Relaxed structures from a DFT study of Cu on Zn's site next to interstitial H in ZnO (P63mc)

They can include metastable forms, forms that only their symmetry keeps from distorting, and reference structures, such as a clean host or a free molecule. Many lattices were held, and may come from another functional. Learned potentials proposed many of the starting structures, and made any amorphous part.

A supercell with the defect (1 Cu, 1 H, 70 O and 69 Zn atoms), relaxed in r2SCAN:
141
Lattice="0 11.2078 -5.2115 8.0885 -8.4059 -5.2115 -8.0885 -8.4059 -5.2115" pbc="T T T"
O -0.009 -9.346 -13.647
O -0.014 -3.728 -13.632
Zn 0.033 -7.45 -13.063
Zn 1.613 -4.706 -13.075
Zn -1.62 -4.672 -13.011
Zn -3.241 -1.874 -13.019
Zn -0.005 -1.864 -13.012
Zn 3.226 -1.863 -13.018
O -0.004 -7.479 -11.071
O 3.233 -7.477 -11.074
O 1.612 -4.672 -11.074
O -4.702 0.811 -11.062
O -1.577 0.924 -11.053
O 1.618 0.925 -11.059
O 4.821 0.922 -11.058
O -0.021 -13.052 -11.046
O -1.628 -10.268 -11.046
O 1.61 -10.275 -11.039
O -3.237 -7.471 -11.047
O -1.615 -4.682 -11.041
O -3.225 -1.899 -11.046
O -0.004 -1.869 -11.039
O 3.225 -1.868 -11.044
Cu -5.795 2.258 -10.644
Zn 1.617 -6.541 -10.454
Zn -0.048 -14.913 -10.384
Zn -1.635 -12.131 -10.415
Zn 1.608 -12.144 -10.419
Zn -0.006 -9.336 -10.425
Zn -1.608 -6.55 -10.425
Zn -3.228 -3.757 -10.411
Zn 0.005 -3.742 -10.432
Zn 3.22 -3.742 -10.441
Zn -4.851 -0.996 -10.382
Zn -1.625 -0.94 -10.417
Zn 1.609 -0.936 -10.413
Zn 4.839 -0.942 -10.417
Zn -3.16 1.878 -10.409
Zn 0.019 1.873 -10.423
Zn 3.212 1.872 -10.426
Zn 6.353 1.918 -10.388
O 3.229 -9.34 -8.453
O 1.616 -6.538 -8.467
O 4.848 -6.54 -8.456
O 3.234 -3.735 -8.457
O -6.474 1.866 -8.506
O 1.618 4.669 -8.453
O 4.854 4.666 -8.45
O -1.627 -12.144 -8.439
O 1.61 -12.146 -8.443
O -3.234 -9.334 -8.444
O -0.003 -9.339 -8.448
O -4.85 -6.531 -8.447
O -1.617 -6.538 -8.446
O -6.478 -3.736 -8.443
O -3.233 -3.736 -8.437
O 0.001 -3.734 -8.448
O 6.469 -3.735 -8.447
O -4.857 -0.949 -8.419
O -1.615 -0.936 -8.439
O 1.616 -0.933 -8.436
O 4.851 -0.932 -8.444
O -3.221 1.865 -8.436
O 0.007 1.871 -8.446
O 3.236 1.868 -8.449
O 6.462 1.867 -8.439
O -4.85 4.683 -8.435
O -1.614 4.668 -8.449
Zn -4.885 0.952 -7.862
Zn -4.845 -10.282 -7.815
Zn -1.619 -10.276 -7.818
Zn 1.613 -10.278 -7.827
Zn 4.842 -10.272 -7.823
Zn -3.236 -7.466 -7.814
Zn 0.003 -7.471 -7.83
Zn 3.227 -7.473 -7.832
Zn -4.857 -4.662 -7.816
Zn -1.612 -4.671 -7.82
Zn 1.619 -4.674 -7.835
Zn 4.848 -4.672 -7.833
Zn -6.478 -1.869 -7.797
Zn -3.232 -1.867 -7.809
Zn -0.001 -1.872 -7.811
Zn 3.235 -1.874 -7.821
Zn 6.459 -1.871 -7.805
Zn -1.609 0.933 -7.815
Zn 1.62 0.936 -7.816
Zn 4.847 0.931 -7.806
Zn -3.239 3.735 -7.826
Zn 0.001 3.738 -7.821
Zn 3.234 3.737 -7.825
Zn -1.631 6.532 -7.825
Zn 1.625 6.533 -7.82
O -6.497 -7.279 -5.852
O 1.621 -4.67 -5.853
O 4.847 -4.663 -5.851
O -0.166 9.241 -5.864
O -3.209 -7.454 -5.837
O 0.013 -7.471 -5.848
O 3.235 -7.473 -5.85
O 6.455 -7.464 -5.845
O -1.611 -4.661 -5.84
O -4.839 -4.624 -5.841
O -3.229 -1.853 -5.833
O 0.002 -1.865 -5.83
O 3.236 -1.865 -5.843
O -1.613 0.939 -5.837
O 1.619 0.94 -5.839
O -3.248 3.727 -5.846
O -0.004 3.738 -5.844
O 3.238 3.732 -5.845
O -1.648 6.511 -5.847
O 1.614 6.518 -5.841
H 0.622 9.693 -5.476
Zn -4.807 -6.471 -5.194
Zn -1.592 -6.526 -5.215
Zn 1.623 -6.533 -5.221
Zn 4.837 -6.52 -5.215
Zn -3.218 -3.714 -5.211
Zn 0.009 -3.738 -5.221
Zn 3.233 -3.732 -5.218
Zn -4.859 -0.928 -5.223
Zn -1.617 -0.923 -5.213
Zn 1.625 -0.926 -5.22
Zn 4.849 -0.929 -5.205
Zn -3.248 1.857 -5.228
Zn 0 1.873 -5.214
Zn 3.239 1.869 -5.211
Zn -1.637 4.641 -5.211
Zn 1.622 4.645 -5.205
Zn -0.021 7.339 -5.171
O -3.24 -3.734 -3.232
O -0.001 -3.746 -3.234
O 3.234 -3.743 -3.243
O -1.623 -0.932 -3.228
O 1.619 -0.932 -3.237
O -0.007 1.872 -3.239
Zn 0.004 -1.871 -2.682
Zn -1.621 0.943 -2.614
Zn 1.615 0.948 -2.607
Zn -0.005 3.735 -2.594
